Relaxed point defects in In2SeTe (R3m)

Each is one defect in a periodic cell, named by the atoms that it adds and removes. Nearby atoms may have rearranged, and its site needn't be the most stable one. Unless it was free, the lattice is the bulk crystal's, which may come from another functional.

One In vacancy (In23Se12Te12, charge -1), relaxed in r2SCAN+rVV10:
47
Lattice="-8.3421 2.4082 -8.6495 -2.0855 -8.4286 -8.6495 -10.4276 1.2041 8.6495" pbc="T T T"
In -10.425 -6.025 -15.971
Te -12.235 -4.949 -13.663
Te -8.641 -4.983 -13.614
Se -6.299 -3.635 -9.875
Se -14.583 -3.598 -9.778
Se -10.434 -3.64 -9.834
Se -3.972 -7.328 -9.375
Se -8.344 0.223 -9.355
In -16.665 -4.838 -8.573
In -12.501 -4.801 -8.56
In -8.349 -4.821 -8.623
In -4.192 -4.779 -8.618
In -14.592 -1.196 -8.563
In -10.443 -1.24 -8.6
In -6.237 -1.24 -8.609
In -16.634 -4.839 -5.804
In -12.504 -4.805 -5.756
In -8.321 -4.808 -5.819
In -4.17 -4.718 -5.842
In -10.469 -1.26 -5.829
In -6.162 -1.27 -5.832
In -14.588 -1.207 -5.756
Te -8.311 0.283 -4.997
Te -8.315 -7.194 -4.319
Te -14.605 -3.619 -4.289
Te -10.39 -3.625 -4.305
Te -6.266 -3.632 -4.296
Te -2.076 -3.601 -4.309
Te -16.688 -0.004 -4.303
Te -12.493 0.014 -4.334
Te -4.158 0.005 -4.295
Se -12.506 -2.371 -1.155
Se -14.586 1.201 -1.173
Se -6.289 1.222 -1.202
Se -8.323 -2.391 -1.138
Se -4.191 -2.42 -1.147
Se -10.419 1.215 -1.1
Se -10.65 -6.141 -0.682
In -4.205 0.012 0.024
In -10.431 -3.584 0.075
In -12.526 0.011 0.081
In -8.316 0.009 0.079
In -10.42 -3.555 2.841
In -4.232 -0.015 2.793
In -12.507 0.012 2.881
In -8.318 0.004 2.882
Te -10.412 1.209 4.339

One In vacancy (In23Se12Te12, charge -3), relaxed in r2SCAN+rVV10:
47
Lattice="-8.3421 2.4082 -8.6495 -2.0855 -8.4286 -8.6495 -10.4276 1.2041 8.6495" pbc="T T T"
In -10.452 -6.029 -15.566
Te -12.365 -4.891 -13.208
Te -8.517 -4.918 -13.23
Se -4.253 -7.182 -9.848
Se -10.448 -3.676 -9.78
Se -14.529 -3.608 -9.757
Se -6.277 -3.636 -9.813
Se -8.34 -0.072 -9.817
In -4.218 -4.902 -8.63
In -8.336 -4.818 -8.602
In -16.712 -4.748 -8.601
In -14.569 -1.181 -8.609
In -10.344 -1.202 -8.649
In -6.345 -1.217 -8.636
In -12.498 -4.829 -8.544
In -10.376 -1.185 -5.867
In -6.268 -1.214 -5.853
In -4.175 -4.852 -5.845
In -16.714 -4.786 -5.817
In -12.506 -4.817 -5.756
In -8.324 -4.804 -5.803
In -18.765 -1.247 -5.818
In -14.578 -1.189 -5.825
Te -8.321 0.153 -4.588
Te -8.305 -7.224 -4.357
Te -14.609 -3.586 -4.351
Te -10.408 -3.578 -4.354
Te -2.092 -3.63 -4.37
Te -12.484 0.022 -4.409
Te -4.19 0.01 -4.369
Te -6.241 -3.614 -4.347
Te -16.675 -0.024 -4.35
Se -10.319 -5.957 -1.159
Se -12.517 -2.405 -1.086
Se -4.156 -2.397 -1.137
Se -8.316 -2.346 -1.114
Se -14.604 1.209 -1.089
Se -10.462 1.19 -1.083
Se -6.327 1.21 -1.122
In -10.387 -3.672 0.045
In -4.123 0.067 0.001
In -12.552 -0.016 0.108
In -8.356 0.017 0.108
In -4.121 0.043 2.785
In -12.503 0.01 2.892
In -8.344 0.004 2.896
Te -10.422 1.212 4.374

One In vacancy (In23Se12Te12, charge -2, atomic moments summing to 0.7 μB), loosely relaxed in r2SCAN+rVV10:
47
Lattice="-8.3421 2.4082 -8.6495 -2.0855 -8.4286 -8.6495 -10.4276 1.2041 8.6495" pbc="T T T"
In -10.438 -6.033 -15.901
Te -8.572 -4.947 -13.473
Te -12.31 -4.916 -13.442
Se -6.298 -3.643 -9.871
Se -10.436 -3.66 -9.822
Se -14.548 -3.592 -9.792
Se -4.066 -7.266 -9.506
Se -8.331 0.109 -9.498
In -16.667 -4.79 -8.602
In -12.5 -4.814 -8.566
In -8.342 -4.819 -8.617
In -4.217 -4.806 -8.605
In -6.27 -1.256 -8.613
In -14.571 -1.186 -8.584
In -10.398 -1.243 -8.614
In -16.656 -4.823 -5.825
In -12.512 -4.808 -5.767
In -8.314 -4.806 -5.81
In -4.185 -4.769 -5.823
In -6.211 -1.255 -5.831
In -14.584 -1.202 -5.782
In -10.436 -1.244 -5.837
Te -8.324 0.213 -4.817
Te -12.494 0.015 -4.362
Te -8.332 -7.204 -4.329
Te -14.608 -3.607 -4.313
Te -10.402 -3.626 -4.325
Te -6.263 -3.62 -4.296
Te -2.078 -3.605 -4.332
Te -16.683 -0.013 -4.324
Te -4.166 0.005 -4.327
Se -6.303 1.224 -1.182
Se -12.515 -2.387 -1.124
Se -8.306 -2.367 -1.14
Se -4.163 -2.401 -1.132
Se -14.596 1.202 -1.14
Se -10.438 1.204 -1.105
Se -10.54 -6.078 -0.833
In -4.184 0.046 0.029
In -10.397 -3.607 0.053
In -12.538 0 0.083
In -8.33 0.02 0.079
In -10.423 -3.588 2.826
In -4.194 0.015 2.805
In -12.513 0.007 2.874
In -8.33 -0.001 2.878
Te -10.419 1.207 4.335

One Te vacancy (In24Se12Te11, charge -2), relaxed in r2SCAN+rVV10:
47
Lattice="-8.3421 2.4082 -8.6495 -2.0855 -8.4286 -8.6495 -10.4276 1.2041 8.6495" pbc="T T T"
In -10.232 -5.485 -14.453
Te -12.613 -4.756 -12.999
Se -4.232 -7.2 -9.882
Se -8.363 -0.066 -9.931
Se -6.283 -3.679 -9.828
Se -14.572 -3.588 -9.84
Se -10.413 -3.646 -9.802
In -10.406 -1.199 -8.661
In -16.693 -4.881 -8.617
In -4.178 -4.855 -8.606
In -12.532 -4.813 -8.624
In -8.345 -4.839 -8.567
In -14.608 -1.213 -8.594
In -8.385 2.354 -8.594
In -10.332 -1.054 -5.87
In -6.25 -1.064 -5.948
In -12.454 -4.787 -5.841
In -8.296 -4.8 -5.783
In -4.161 -4.773 -5.812
In -16.853 -4.352 -5.822
In -18.724 -2.096 -5.763
In -14.577 -1.201 -5.794
Te -1.944 -3.738 -4.486
Te -4.216 0.236 -4.525
Te -8.253 0.301 -4.525
Te -8.378 -7.259 -4.409
Te -14.509 -3.615 -4.368
Te -10.37 -3.502 -4.415
Te -6.228 -3.45 -4.423
Te -16.79 -0.189 -4.412
Te -12.471 0.042 -4.404
Se -10.442 -6.103 -1.28
Se -14.592 1.121 -1.272
Se -4.182 -2.41 -1.182
Se -12.482 -2.465 -1.092
Se -8.394 -2.451 -1.107
Se -10.444 1.177 -1.11
Se -6.316 1.196 -1.138
In -16.702 -0.019 -0.084
In -12.565 -0.04 0.048
In -4.169 0.01 -0.013
In -8.371 -0.059 0.082
In -10.439 -3.814 0.15
In -12.544 -0.015 2.839
In -4.16 0.03 2.773
In -8.393 -0.145 2.868
Te -10.434 1.214 4.242

One Te vacancy (In24Se12Te11, charge -4), relaxed in r2SCAN+rVV10:
47
Lattice="-8.3421 2.4082 -8.6495 -2.0855 -8.4286 -8.6495 -10.4276 1.2041 8.6495" pbc="T T T"
In -9.92 -5.651 -14.53
Te -12.438 -4.827 -13.073
Se -8.296 -0.205 -10.071
Se -14.441 -3.462 -10.023
Se -4.282 -7.135 -9.93
Se -10.398 -3.65 -9.827
Se -6.266 -3.72 -9.826
In -16.532 -4.997 -8.736
In -12.57 -4.771 -8.69
In -10.367 -1.167 -8.74
In -8.342 -4.851 -8.604
In -4.135 -4.856 -8.589
In -14.605 -1.198 -8.636
In -8.442 2.233 -8.648
In -17.147 -4.382 -5.981
In -6.217 -1.073 -5.956
In -10.323 -1.046 -5.951
In -12.591 -4.695 -5.904
In -4.105 -4.796 -5.793
In -8.325 -4.748 -5.827
In -14.643 -1.178 -5.848
In -18.796 -2.061 -4.958
Te -10.44 -3.496 -4.488
Te -6.244 -3.477 -4.461
Te -12.466 0.033 -4.486
Te -16.703 0.061 -4.452
Te -8.274 0.158 -4.496
Te -4.26 0.276 -4.479
Te -8.335 -7.163 -4.395
Te -14.68 -3.59 -4.445
Te -2.107 -3.496 -4.362
Se -14.557 0.894 -1.398
Se -10.434 -6.161 -1.194
Se -4.173 -2.333 -1.173
Se -6.327 1.197 -1.171
Se -10.488 1.175 -1.107
Se -12.359 -2.564 -0.937
Se -8.504 -2.51 -0.944
In -16.664 -0.055 -0.108
In -8.39 -0.056 0.041
In -4.155 0.074 0.001
In -12.583 -0.116 0.058
In -10.432 -4.104 0.634
In -8.354 0.044 2.81
In -12.615 0.102 2.836
In -4.115 0.088 2.791
Te -10.451 1.316 4.193

One Te vacancy (In24Se12Te11, charge -3, atomic moments summing to 0.6 μB), relaxed in r2SCAN+rVV10:
47
Lattice="-8.3421 2.4082 -8.6495 -2.0855 -8.4286 -8.6495 -10.4276 1.2041 8.6495" pbc="T T T"
In -10.137 -5.559 -14.443
Te -12.553 -4.782 -13.006
Se -8.341 -0.117 -9.986
Se -4.257 -7.179 -9.906
Se -14.538 -3.55 -9.905
Se -6.283 -3.705 -9.845
Se -10.407 -3.647 -9.814
In -12.549 -4.799 -8.656
In -10.397 -1.186 -8.693
In -16.652 -4.904 -8.631
In -4.18 -4.864 -8.606
In -8.346 -4.848 -8.585
In -14.61 -1.221 -8.602
In -8.438 2.297 -8.59
In -6.237 -1.063 -5.951
In -12.485 -4.774 -5.869
In -10.335 -1.048 -5.901
In -8.29 -4.78 -5.804
In -4.123 -4.788 -5.808
In -16.906 -4.322 -5.83
In -14.599 -1.213 -5.806
In -18.756 -2.055 -5.595
Te -10.383 -3.505 -4.45
Te -8.268 0.222 -4.49
Te -4.245 0.272 -4.495
Te -8.346 -7.216 -4.394
Te -14.515 -3.613 -4.358
Te -1.99 -3.641 -4.438
Te -6.216 -3.46 -4.441
Te -16.758 -0.125 -4.412
Te -12.472 0.039 -4.428
Se -14.597 1.065 -1.306
Se -10.461 -6.118 -1.229
Se -4.186 -2.386 -1.179
Se -6.325 1.198 -1.153
Se -12.459 -2.481 -1.054
Se -8.42 -2.473 -1.074
Se -10.462 1.176 -1.113
In -16.701 -0.046 -0.098
In -4.174 0.029 -0.009
In -8.381 -0.063 0.068
In -12.582 -0.049 0.058
In -10.439 -3.86 0.259
In -4.137 0.049 2.779
In -8.344 -0.111 2.853
In -12.588 0.034 2.853
Te -10.42 1.228 4.212

One Se vacancy (In24Se11Te12, charge -2), relaxed in r2SCAN+rVV10:
47
Lattice="-8.3421 2.4082 -8.6495 -2.0855 -8.4286 -8.6495 -10.4276 1.2041 8.6495" pbc="T T T"
In -10.388 -5.977 -14.743
Te -12.446 -4.81 -13.059
Te -8.335 -4.932 -13.014
Se -4.442 -7.125 -9.817
Se -14.407 -3.575 -9.828
Se -10.381 -3.555 -9.76
Se -6.288 -3.504 -9.799
Se -8.364 0.166 -9.739
In -16.75 -4.399 -8.74
In -12.439 -4.825 -8.578
In -8.315 -4.786 -8.604
In -14.572 -1.189 -8.638
In -10.39 -1.128 -8.56
In -16.636 -4.838 -5.914
In -4.202 -4.808 -5.859
In -12.517 -4.832 -5.79
In -8.322 -4.825 -5.811
In -14.577 -1.237 -5.844
In -10.43 -1.209 -5.762
In -6.254 -1.184 -5.835
In -12.496 2.397 -5.734
Te -1.993 -3.696 -4.521
Te -16.778 -0.112 -4.505
Te -8.394 -7.239 -4.351
Te -6.255 -3.59 -4.355
Te -4.139 -0.034 -4.385
Te -8.342 0.071 -4.433
Te -14.587 -3.617 -4.337
Te -10.415 -3.648 -4.327
Te -12.542 -0.027 -4.305
Se -10.446 1.212 -1.162
Se -12.44 -2.499 -1.069
Se -8.406 -2.521 -1.095
Se -4.141 -2.357 -1.128
Se -6.335 1.192 -1.08
Se -14.629 1.382 -1.105
In -12.39 -6.74 -0.338
In -10.355 -4.52 -0.231
In -14.624 -3.54 0.005
In -8.422 -0.095 0.031
In -12.553 -0.015 -0.014
In -16.699 0.137 0.028
In -4.248 0.014 0.132
In -10.434 -3.865 2.565
In -8.381 -0.051 2.818
In -12.504 -0.029 2.782
Te -10.436 1.182 4.31

One Se vacancy (In24Se11Te12, charge -4), relaxed in r2SCAN+rVV10:
47
Lattice="-8.3421 2.4082 -8.6495 -2.0855 -8.4286 -8.6495 -10.4276 1.2041 8.6495" pbc="T T T"
In -10.263 -5.952 -15.022
Te -12.367 -4.87 -13.159
Te -8.318 -4.834 -13.161
Se -4.277 -7.201 -9.762
Se -8.366 -0.185 -9.801
Se -10.476 -3.651 -9.69
Se -14.555 -3.573 -9.708
Se -6.331 -3.644 -9.739
In -17.139 -4.589 -8.932
In -4.194 -4.832 -8.616
In -6.254 -1.213 -8.603
In -12.576 -4.807 -8.486
In -8.375 -4.795 -8.518
In -14.601 -1.181 -8.548
In -10.406 -1.217 -8.539
In -16.623 -4.847 -6.048
In -4.152 -4.815 -5.833
In -14.614 -1.211 -5.756
In -10.393 -1.167 -5.762
In -6.209 -1.185 -5.805
In -12.554 -4.772 -5.693
In -8.328 -4.803 -5.727
Te -8.301 0.142 -4.49
Te -1.993 -3.701 -4.447
Te -16.794 -0.087 -4.411
Te -8.329 -7.213 -4.256
Te -14.653 -3.606 -4.278
Te -10.408 -3.584 -4.259
Te -6.222 -3.604 -4.316
Te -12.513 0.03 -4.333
Te -4.181 0.022 -4.287
Se -12.665 -2.327 -1.156
Se -4.144 -2.403 -1.069
Se -8.224 -2.277 -1.102
Se -14.609 1.156 -1.132
Se -6.343 1.26 -1.06
Se -10.482 1.207 -1.002
In -11.9 -6.964 -0.774
In -10.423 -4.19 -0.69
In -12.615 -0.028 0.13
In -4.199 0.046 0.065
In -8.368 0.009 0.165
In -10.411 -3.735 2.359
In -12.56 -0.022 2.915
In -4.149 0.036 2.857
In -8.341 -0.03 2.952
Te -10.444 1.215 4.378

One Se vacancy (In24Se11Te12, charge -3, atomic moments summing to 0.6 μB), relaxed in r2SCAN+rVV10:
47
Lattice="-8.3421 2.4082 -8.6495 -2.0855 -8.4286 -8.6495 -10.4276 1.2041 8.6495" pbc="T T T"
In -10.308 -5.974 -14.974
Te -12.384 -4.853 -13.142
Te -8.353 -4.894 -13.079
Se -4.363 -7.165 -9.802
Se -6.313 -3.586 -9.776
Se -8.39 -0.072 -9.767
Se -14.499 -3.568 -9.743
Se -10.443 -3.625 -9.719
In -16.998 -4.453 -8.831
In -8.345 -4.791 -8.552
In -4.203 -4.801 -8.637
In -14.564 -1.176 -8.579
In -6.277 -1.163 -8.606
In -12.524 -4.815 -8.515
In -10.411 -1.21 -8.529
In -16.654 -4.832 -5.976
In -4.183 -4.822 -5.857
In -8.325 -4.816 -5.759
In -14.586 -1.215 -5.79
In -6.24 -1.201 -5.815
In -12.484 2.409 -5.765
In -12.531 -4.811 -5.724
In -10.413 -1.208 -5.741
Te -2.009 -3.687 -4.495
Te -8.322 0.115 -4.48
Te -16.773 -0.09 -4.441
Te -4.164 -0.005 -4.35
Te -8.351 -7.231 -4.303
Te -14.627 -3.611 -4.316
Te -10.408 -3.636 -4.267
Te -6.233 -3.61 -4.327
Te -12.521 0.001 -4.303
Se -12.536 -2.42 -1.107
Se -8.281 -2.358 -1.098
Se -4.13 -2.389 -1.098
Se -10.469 1.221 -1.083
Se -6.327 1.229 -1.064
Se -14.651 1.274 -1.121
In -12.093 -6.868 -0.714
In -10.326 -4.219 -0.381
In -12.603 -0.005 0.034
In -8.391 -0.005 0.107
In -4.209 0.023 0.099
In -10.418 -3.803 2.524
In -12.54 -0.019 2.822
In -8.359 -0.033 2.893
Te -10.455 1.181 4.35

One interstitial In atom (In25Se12Te12, charge +1), relaxed in r2SCAN+rVV10:
49
Lattice="-8.3421 2.4082 -8.6495 -2.0855 -8.4286 -8.6495 -10.4276 1.2041 8.6495" pbc="T T T"
In -10.369 -6.019 -17.11
In -10.392 -6.032 -14.351
Te -12.491 -4.802 -12.961
Te -8.293 -4.784 -12.992
Se -6.264 -3.648 -9.883
Se -14.631 -3.628 -9.834
Se -10.387 -3.586 -9.819
Se -4.181 -7.283 -9.658
Se -8.296 -0.057 -9.589
In -16.725 -4.852 -8.694
In -12.498 -4.811 -8.697
In -8.318 -4.834 -8.619
In -4.197 -4.78 -8.635
In -6.152 -1.338 -8.574
In -14.712 -1.287 -8.542
In -10.42 -1.3 -8.436
In -4.273 -4.872 -5.87
In -16.707 -4.748 -5.92
In -12.503 -4.729 -5.926
In -8.336 -4.829 -5.823
In -6.28 -1.352 -5.814
In -14.64 -1.216 -5.761
In -10.42 -1.23 -5.673
In -12.517 2.403 -5.686
Te -2.101 -3.61 -4.62
Te -4.167 0.011 -4.552
Te -8.406 -7.233 -4.356
Te -14.607 -3.674 -4.397
Te -16.739 0.016 -4.357
Te -10.438 -3.687 -4.341
Te -6.261 -3.685 -4.284
Te -12.547 -0.033 -4.302
Te -8.278 -0.043 -4.32
In -2.043 -1.273 -2.619
Se -14.661 1.18 -1.251
Se -10.362 1.218 -1.257
Se -10.496 -6.08 -1.213
Se -12.525 -2.472 -1.243
Se -8.342 -2.466 -1.233
Se -6.193 1.184 -1.174
Se -4.206 -2.474 -0.954
In -12.503 -0.007 -0.215
In -10.431 -3.659 -0.052
In -8.31 -0.044 -0.063
In -4.228 -0.014 0.198
In -12.539 0.015 2.529
In -10.352 -3.658 2.728
In -8.265 -0.073 2.714
Te -10.421 1.195 4.014

One interstitial In atom (In25Se12Te12, charge +3), relaxed in r2SCAN+rVV10:
49
Lattice="-8.3421 2.4082 -8.6495 -2.0855 -8.4286 -8.6495 -10.4276 1.2041 8.6495" pbc="T T T"
In -10.445 -6.051 -14.52
Te -8.337 -4.817 -13.097
Te -12.44 -4.757 -12.995
Se -4.188 -7.286 -9.948
Se -14.606 -3.593 -9.873
Se -10.435 -3.585 -9.88
Se -6.282 -3.637 -9.911
Se -8.412 0.006 -9.945
In -16.69 -4.862 -8.753
In -12.509 -4.803 -8.659
In -8.356 -4.814 -8.727
In -14.872 -1.356 -8.464
In -10.189 -1.331 -8.495
In -4.105 -4.966 -6.077
In -6.345 -1.114 -6.082
In -16.633 -4.624 -5.951
In -18.582 -1.271 -5.96
In -8.592 -4.95 -5.924
In -12.508 -4.794 -5.868
In -14.634 -1.22 -5.702
In -10.349 -1.228 -5.729
Te -6.247 -3.632 -4.729
Te -2.096 -3.597 -4.588
Te -4.169 -0.027 -4.594
Te -12.488 0.036 -4.439
Te -8.247 0 -4.351
Te -8.388 -7.222 -4.338
Te -14.587 -3.664 -4.332
Te -10.442 -3.64 -4.32
Te -16.737 0.025 -4.327
In -4.241 -2.456 -3.108
Se -12.503 -2.387 -1.322
Se -14.585 1.209 -1.313
Se -10.37 1.241 -1.254
Se -10.468 -6.043 -1.185
Se -8.338 -2.419 -1.231
Se -6.252 1.202 -1.228
Se -4.204 -2.407 -0.55
In -14.569 -3.644 -0.193
In -16.698 0.022 -0.197
In -12.475 0.025 -0.154
In -10.471 -3.594 -0.108
In -8.335 -0.01 -0.011
In -0.05 -0.036 -0.01
In -4.159 0.307 0.151
In -12.401 0.059 2.611
In -8.328 -0.028 2.778
In -4.148 0.109 2.911
Te -10.421 1.208 4.207

One interstitial In atom (In25Se12Te12, charge -1), relaxed in r2SCAN+rVV10:
49
Lattice="-8.3421 2.4082 -8.6495 -2.0855 -8.4286 -8.6495 -10.4276 1.2041 8.6495" pbc="T T T"
In -10.407 -6.012 -17.207
In -10.315 -5.965 -14.424
Te -12.415 -4.705 -13.013
Te -8.369 -4.81 -12.821
Se -6.355 -3.664 -9.883
Se -14.667 -3.591 -9.779
Se -10.436 -3.578 -9.772
Se -4.235 -7.314 -9.745
Se -8.377 -0.052 -9.667
In -16.814 -4.95 -8.749
In -4.234 -4.792 -8.707
In -12.556 -4.777 -8.64
In -8.373 -4.832 -8.585
In -6.202 -1.308 -8.647
In -10.486 -1.255 -8.448
In -15.059 -1.423 -8.271
In -16.715 -4.18 -6.084
In -18.153 -1.536 -6.127
In -4.142 -4.773 -5.93
In -12.505 -4.722 -5.862
In -6.155 -1.236 -5.878
In -8.263 -4.758 -5.793
In -10.344 -1.173 -5.695
In -12.441 2.49 -5.709
In -14.486 -1.094 -5.572
Te -1.857 -3.615 -4.848
Te -4.078 0.238 -4.755
Te -8.352 -7.18 -4.361
Te -8.195 0.008 -4.375
Te -14.576 -3.627 -4.326
Te -10.4 -3.628 -4.344
Te -6.138 -3.583 -4.333
Te -16.694 0.044 -4.253
Te -12.348 0.113 -4.224
In -2.367 -1.439 -2.723
Se -12.718 -2.331 -1.403
Se -14.686 1.095 -1.393
Se -10.538 -6.082 -1.289
Se -8.389 -2.443 -1.179
Se -10.33 1.276 -1.238
Se -6.239 1.18 -1.117
Se -4.374 -2.54 -0.805
In -12.528 0.044 -0.268
In -10.67 -3.613 -0.121
In -8.343 -0.059 0.011
In -4.241 -0.043 0.186
In -12.475 0.082 2.469
In -8.272 -0.058 2.795
Te -10.43 1.211 4.086

One interstitial In atom (In25Se12Te12, charge -3), loosely relaxed in r2SCAN+rVV10:
49
Lattice="-8.3421 2.4082 -8.6495 -2.0855 -8.4286 -8.6495 -10.4276 1.2041 8.6495" pbc="T T T"
In -10.624 -5.983 -14.473
Te -8.379 -4.816 -13.073
Te -12.726 -4.866 -12.893
Se -14.503 -3.784 -9.782
Se -10.4 -3.689 -9.824
Se -6.2 -3.834 -9.695
Se -8.369 -0.11 -9.738
In -16.683 -4.859 -8.669
In -14.713 -1.35 -8.672
In -10.609 -1.279 -8.684
In -6.282 -1.338 -8.657
In -12.431 -4.862 -8.578
In -19.702 -4.972 -8.479
In -8.393 -4.895 -8.542
In -3.999 -4.917 -8.444
In -10.318 1.747 -8.057
In -16.688 -4.759 -5.886
In -14.651 -1.22 -5.895
In -10.568 -1.22 -5.911
In -6.39 -1.217 -5.881
In -12.532 -4.838 -5.789
In -8.491 -4.838 -5.758
In -4.245 -4.899 -5.669
Te -12.62 0.201 -4.641
Te -14.61 -3.591 -4.351
Te -6.379 -3.606 -4.374
Te -2.081 -3.645 -4.359
Te -16.771 -0.056 -4.435
Te -8.472 -0.049 -4.415
Te -4.265 0.006 -4.445
Te -8.416 -7.247 -4.335
Te -10.538 -3.561 -4.294
Se -9.722 -5.626 -1.623
Se -4.369 -2.855 -1.411
Se -6.718 1.39 -1.342
In -4.202 0.103 -1.158
Se -14.629 1.121 -1.168
Se -12.544 -2.306 -1.11
Se -8.352 -2.296 -1.135
Se -10.511 1.183 -1.12
Se -13.499 -5.822 -1.014
In -10.429 -3.633 -0.092
In -12.559 0.038 0.082
In -8.415 0.035 0.1
In -4.327 0.291 2.329
In -10.504 -3.656 2.705
In -12.544 -0.028 2.853
In -8.394 0.011 2.871
Te -10.494 1.186 4.341

One interstitial In atom (In25Se12Te12, charge +2, atomic moments summing to 0.6 μB), relaxed in r2SCAN+rVV10:
49
Lattice="-8.3421 2.4082 -8.6495 -2.0855 -8.4286 -8.6495 -10.4276 1.2041 8.6495" pbc="T T T"
In -10.442 -6.042 -14.523
Te -8.335 -4.814 -13.114
Te -12.435 -4.751 -12.997
Se -4.191 -7.28 -9.93
Se -14.587 -3.57 -9.89
Se -10.452 -3.563 -9.898
Se -6.286 -3.639 -9.894
Se -8.405 0.003 -9.93
In -16.692 -4.825 -8.779
In -8.389 -4.833 -8.755
In -12.508 -4.791 -8.659
In -14.864 -1.347 -8.455
In -10.182 -1.33 -8.473
In -8.582 -4.946 -5.972
In -4.123 -4.925 -6.044
In -16.66 -4.646 -5.991
In -6.317 -1.137 -6.048
In -12.524 -4.786 -5.868
In -14.641 -1.223 -5.7
In -10.332 -1.232 -5.716
Te -6.317 -3.664 -4.737
Te -2.041 -3.623 -4.619
Te -4.157 0.027 -4.616
Te -14.617 -3.671 -4.352
Te -12.482 0.034 -4.443
Te -8.237 0.014 -4.353
Te -8.404 -7.212 -4.347
Te -10.442 -3.653 -4.337
Te -16.746 0.013 -4.343
In -4.233 -2.461 -3.041
Se -12.498 -2.398 -1.313
Se -8.312 -2.415 -1.258
Se -14.587 1.213 -1.308
Se -10.486 -6.057 -1.245
Se -10.367 1.242 -1.242
Se -6.238 1.174 -1.243
Se -4.183 -2.397 -0.4
In -14.568 -3.639 -0.162
In -16.692 0.022 -0.166
In -10.433 -3.621 -0.138
In -12.478 0.02 -0.147
In -8.324 -0.018 -0.015
In -0.042 -0.03 -0.014
In -4.157 0.305 0.177
In -10.255 -3.685 2.649
In -12.428 0.043 2.618
In -8.33 -0.036 2.777
In -4.151 0.12 2.932
Te -10.431 1.205 4.186

One interstitial In atom (In25Se12Te12, charge -2, atomic moments summing to 0.6 μB), relaxed in r2SCAN+rVV10:
49
Lattice="-8.3421 2.4082 -8.6495 -2.0855 -8.4286 -8.6495 -10.4276 1.2041 8.6495" pbc="T T T"
In -10.641 -6.001 -14.513
Te -8.431 -4.82 -13.062
Te -12.633 -4.821 -12.812
Se -8.287 -0.113 -9.873
Se -14.527 -3.781 -9.781
Se -10.338 -3.656 -9.778
Se -6.175 -3.823 -9.708
In -14.613 -1.331 -8.665
In -6.281 -1.347 -8.677
In -10.476 -1.19 -8.699
In -20.044 -4.902 -8.594
In -16.621 -4.881 -8.623
In -12.403 -4.846 -8.613
In -8.34 -4.908 -8.533
In -4.002 -4.892 -8.447
In -16.76 -4.734 -5.867
In -6.405 -1.257 -5.91
In -14.599 -1.197 -5.89
In -10.529 -1.173 -5.921
In -12.531 -4.834 -5.832
In -8.478 -4.815 -5.754
In -4.201 -4.892 -5.668
Te -12.581 0.198 -4.584
Te -4.25 -0.013 -4.52
Te -14.629 -3.604 -4.406
Te -6.35 -3.609 -4.373
Te -16.697 -0.048 -4.397
Te -8.425 -0.025 -4.426
Te -2.062 -3.623 -4.336
Te -10.547 -3.533 -4.336
Te -8.456 -7.183 -4.24
Se -4.268 -3.041 -1.527
Se -9.919 -5.784 -1.422
In -4.304 -0.091 -1.394
Se -6.694 1.386 -1.352
Se -13.79 -5.856 -1.099
Se -12.493 -2.349 -1.106
Se -8.306 -2.35 -1.144
Se -14.622 1.127 -1.138
Se -10.466 1.176 -1.124
In -10.37 -3.593 -0.001
In -12.519 0.015 0.057
In -8.375 0.006 0.093
In -2.369 -0.513 0.686
In -4.345 0.381 2.581
In -10.454 -3.624 2.785
In -12.49 -0.049 2.823
In -8.352 0.001 2.875
Te -10.469 1.198 4.308

One interstitial Te atom (In24Se12Te13, charge +2), loosely relaxed in r2SCAN+rVV10:
49
Lattice="-8.3421 2.4082 -8.6495 -2.0855 -8.4286 -8.6495 -10.4276 1.2041 8.6495" pbc="T T T"
In -10.411 -5.997 -14.647
Te -12.499 -4.926 -13.086
Te -8.442 -4.853 -13.068
Se -6.566 -3.714 -10.463
Se -4.2 -7.252 -9.847
Se -10.442 -3.63 -9.811
Se -8.332 0.014 -9.757
Se -14.563 -3.617 -9.714
In -8.304 -4.817 -8.682
In -12.481 -4.869 -8.586
In -16.685 -4.768 -8.589
In -14.562 -1.18 -8.572
In -10.461 -1.242 -8.62
Te -4.862 -3.009 -7.249
In -8.254 -4.795 -5.856
In -10.48 -1.243 -5.867
In -12.461 -4.878 -5.817
In -16.738 -4.797 -5.814
In -14.532 -1.148 -5.814
In -6.129 -1.426 -5.085
In -4.24 -4.657 -4.932
Te -16.679 0.041 -4.476
Te -8.372 0.038 -4.513
Te -8.339 -7.208 -4.388
Te -14.572 -3.602 -4.437
Te -10.394 -3.623 -4.42
Te -12.468 0.04 -4.358
Te -3.982 0.068 -4.282
Te -1.894 -3.483 -4.174
Te -6.58 -3.797 -3.738
Se -12.311 -2.287 -1.365
Se -10.357 -5.963 -1.239
Se -4.165 -2.398 -1.179
Se -10.375 1.237 -1.24
Se -6.276 1.196 -1.204
Se -14.431 1.3 -1.246
In -14.643 -3.442 -1
Se -8.338 -2.367 -1.041
In -16.554 -0.133 -0.766
In -12.429 -7.137 -0.075
In -10.434 -3.611 0.049
In -12.41 0.022 0.027
In -4.231 0.002 0.025
In -8.358 0.074 0.055
In -10.474 -3.635 2.828
In -12.401 0.02 2.811
In -4.232 -0.001 2.784
In -8.359 0.093 2.816
Te -10.377 1.228 4.38
